Relaxed structures: P21/c La2SiO5(10-1) on P63/mmc MoTe2(0001)

2 cells of La2SiO5(10-1) on 14 of MoTe2(0001), with [1-11] along [01-10]; the film is strained by +4.6% and +0.3% in the plane and −1.6% along its normal. The learned potential PET-MAD placed the film on the substrate, for up to three pairs of terminations. DFT then relaxed up to 6 Å on each side of the interface, with the rest of the substrate held and the rest of the film rigid, and the same atoms of each slab alone.

The strained slab of P21/c La2SiO5(10-1) alone (48 La, 120 O and 24 Si atoms), relaxed in r2SCAN+rVV10:
192
Lattice="-10.6375 -6.1415 0 3.5458 -12.2831 0 0 0 32" pbc="T T F"
O -6.085 -15.625 7.114
O -2.543 -6.409 7.114
O 0.256 -11.439 7.368
O -6.837 -8.369 7.368
O -6.616 -11.213 7.576
O -0.919 -8.702 7.577
O -8 -5.63 7.58
O -3.07 -2 7.576
O -3.199 -12.836 7.777
O 0.347 -3.623 7.778
La -5.438 -13.339 8.024
La 2.259 -9.955 7.961
La -4.837 -6.88 7.962
La -1.892 -4.126 8.024
Si -5.215 -16.605 8.123
Si -1.674 -7.39 8.123
Si 0.615 -12.788 8.228
Si -6.477 -9.717 8.228
La -1.902 -14.739 8.421
La -8.993 -11.668 8.421
La -1.926 -10.795 8.388
La -9.017 -7.724 8.389
O -7.848 -13.847 8.67
O -4.303 -4.632 8.671
O 2.084 -12.493 8.831
O -5.007 -9.422 8.83
O -4.218 -15.527 8.898
O -0.672 -6.315 8.895
O -6.391 -17.127 9.153
O -2.848 -7.907 9.157
O -0.652 -12.789 9.319
O -7.743 -9.718 9.32
O 1.655 -9.845 10.204
O -5.438 -6.773 10.204
O -5.492 -13.21 10.48
O -3.388 -11.433 10.479
O -1.946 -3.998 10.48
O 0.158 -2.221 10.479
O -1.054 -10.19 10.571
O -8.147 -7.12 10.573
O -1.984 -14.956 10.741
O 1.561 -5.744 10.74
La 3.073 -11.962 10.982
La -4.02 -8.889 10.981
La -7.811 -13.958 11.123
La -4.266 -4.745 11.124
Si -4.599 -12.112 11.348
Si 0.384 -9.947 11.25
Si -6.709 -6.876 11.252
Si -1.053 -2.9 11.348
La -4.258 -15.445 11.461
La -0.713 -6.234 11.46
La -1.402 -12.645 11.603
La -8.494 -9.575 11.603
O -6.551 -15.902 11.906
O -3.005 -6.689 11.907
O -5.494 -10.93 11.979
O -1.948 -1.718 11.979
O 0.768 -11.286 12.127
O 0.45 -8.516 12.056
O -6.324 -8.215 12.128
O -6.643 -5.445 12.057
O -3.792 -13.097 12.408
O -0.246 -3.885 12.408
O -3.506 -9.242 13.331
O -10.598 -6.171 13.331
O -0.975 -14.15 13.607
O -7.732 -13.818 13.649
O -8.067 -11.079 13.607
O -4.187 -4.606 13.649
O -1.781 -11.403 13.727
O -8.873 -8.333 13.727
O -4.276 -15.596 13.858
O -0.73 -6.384 13.858
La 1.207 -12.732 14.14
La -5.885 -9.661 14.14
La -6.584 -16.101 14.262
La -3.038 -6.889 14.262
Si -2.662 -10.218 14.37
Si -9.754 -7.147 14.37
Si -7.66 -12.412 14.489
Si -4.115 -3.199 14.489
La 0.534 -8.397 14.61
La -6.557 -5.326 14.61
La -3.225 -13.515 14.743
La 0.321 -4.303 14.743
O 1.796 -10.466 14.984
O -5.295 -7.395 14.984
O -6.206 -12.197 15.139
O -2.66 -2.985 15.139
O -1.751 -9.145 15.217
O -8.843 -6.074 15.217
O -3.853 -10.854 15.301
O -0.307 -1.642 15.301
O 1.709 -6.363 15.543
O -5.382 -3.292 15.543
O 0.562 -12.632 16.462
O -6.529 -9.561 16.462
O -4.514 -14.279 16.705
O -0.968 -5.067 16.705
O -6.616 -15.985 16.784
O -3.071 -6.773 16.784
O -2.161 -12.934 16.865
O -9.253 -9.863 16.865
O 0.474 -8.523 17.025
O -6.618 -5.452 17.025
La -5.141 -11.615 17.263
La -1.595 -2.402 17.263
La 1.739 -10.591 17.393
La -5.353 -7.52 17.393
Si -0.706 -12.721 17.517
Si -7.798 -9.651 17.517
Si -5.707 -14.915 17.634
Si -2.161 -5.703 17.634
La -1.783 -9.029 17.744
La -8.874 -5.958 17.744
La -2.481 -15.475 17.865
La 1.064 -6.263 17.865
O -4.093 -9.535 18.149
O -0.547 -0.323 18.149
O -6.591 -13.73 18.274
O -3.045 -4.517 18.274
O -0.298 -14.049 18.404
O -0.632 -11.314 18.353
O -7.39 -10.979 18.404
O -7.724 -8.243 18.353
O -4.866 -15.888 18.677
O -1.32 -6.676 18.677
O -4.58 -12.033 19.599
O -1.034 -2.821 19.599
O 1.831 -10.467 19.918
O 1.497 -7.728 19.876
O -5.261 -7.396 19.918
O -5.595 -4.658 19.876
O -2.88 -14.201 20.008
O 0.666 -4.989 20.008
O -1.8 -9.23 20.093
O -8.892 -6.159 20.093
La -6.97 -12.485 20.395
La -3.425 -3.273 20.395
La -4.104 -9.68 20.538
La -0.558 -0.467 20.538
Si -3.771 -13.023 20.651
Si -0.225 -3.81 20.651
Si 1.89 -9.058 20.752
Si -5.202 -5.987 20.752
La -0.559 -11.184 20.875
La -7.651 -8.113 20.875
La -4.347 -16.253 21.027
La -0.801 -7.041 21.027
O 0.722 -13.254 21.251
O -6.37 -10.183 21.251
O -7.31 -14.962 21.428
O -3.764 -5.75 21.428
O -4.973 -13.698 21.527
O -2.871 -11.93 21.513
O -1.427 -4.486 21.527
O 0.675 -2.718 21.513
O 0.63 -9.173 21.808
O -6.462 -6.103 21.808
O -7.694 -12.35 22.665
O -4.148 -3.137 22.665
O -5.479 -17.275 22.853
O -1.933 -8.063 22.853
O -3.33 -15.717 23.138
O -4.132 -9.631 23.08
O 0.215 -6.504 23.138
O -0.586 -0.419 23.08
O -0.509 -11.289 23.323
O -7.601 -8.218 23.323
La -6.443 -14.341 23.611
La 0.643 -13.468 23.573
La -6.448 -10.398 23.573
La -2.898 -5.128 23.611
Si 1.674 -6.213 23.755
Si -5.417 -3.142 23.755
Si -6.679 -17.777 23.865
Si -3.134 -8.565 23.865
La -2.937 -11.825 23.971
La 0.026 -9.095 24.045
La -7.065 -6.025 24.045
La 0.609 -2.613 23.971
O -5.174 -12.308 24.231
O -1.629 -3.095 24.231
O -7.456 -16.463 24.378
O -1.731 -13.931 24.405
O -8.823 -10.86 24.405
O -3.91 -7.251 24.378
O 2.043 -7.557 24.61
O -5.048 -4.486 24.61
O -2.289 -9.551 24.883
O -9.381 -6.48 24.883
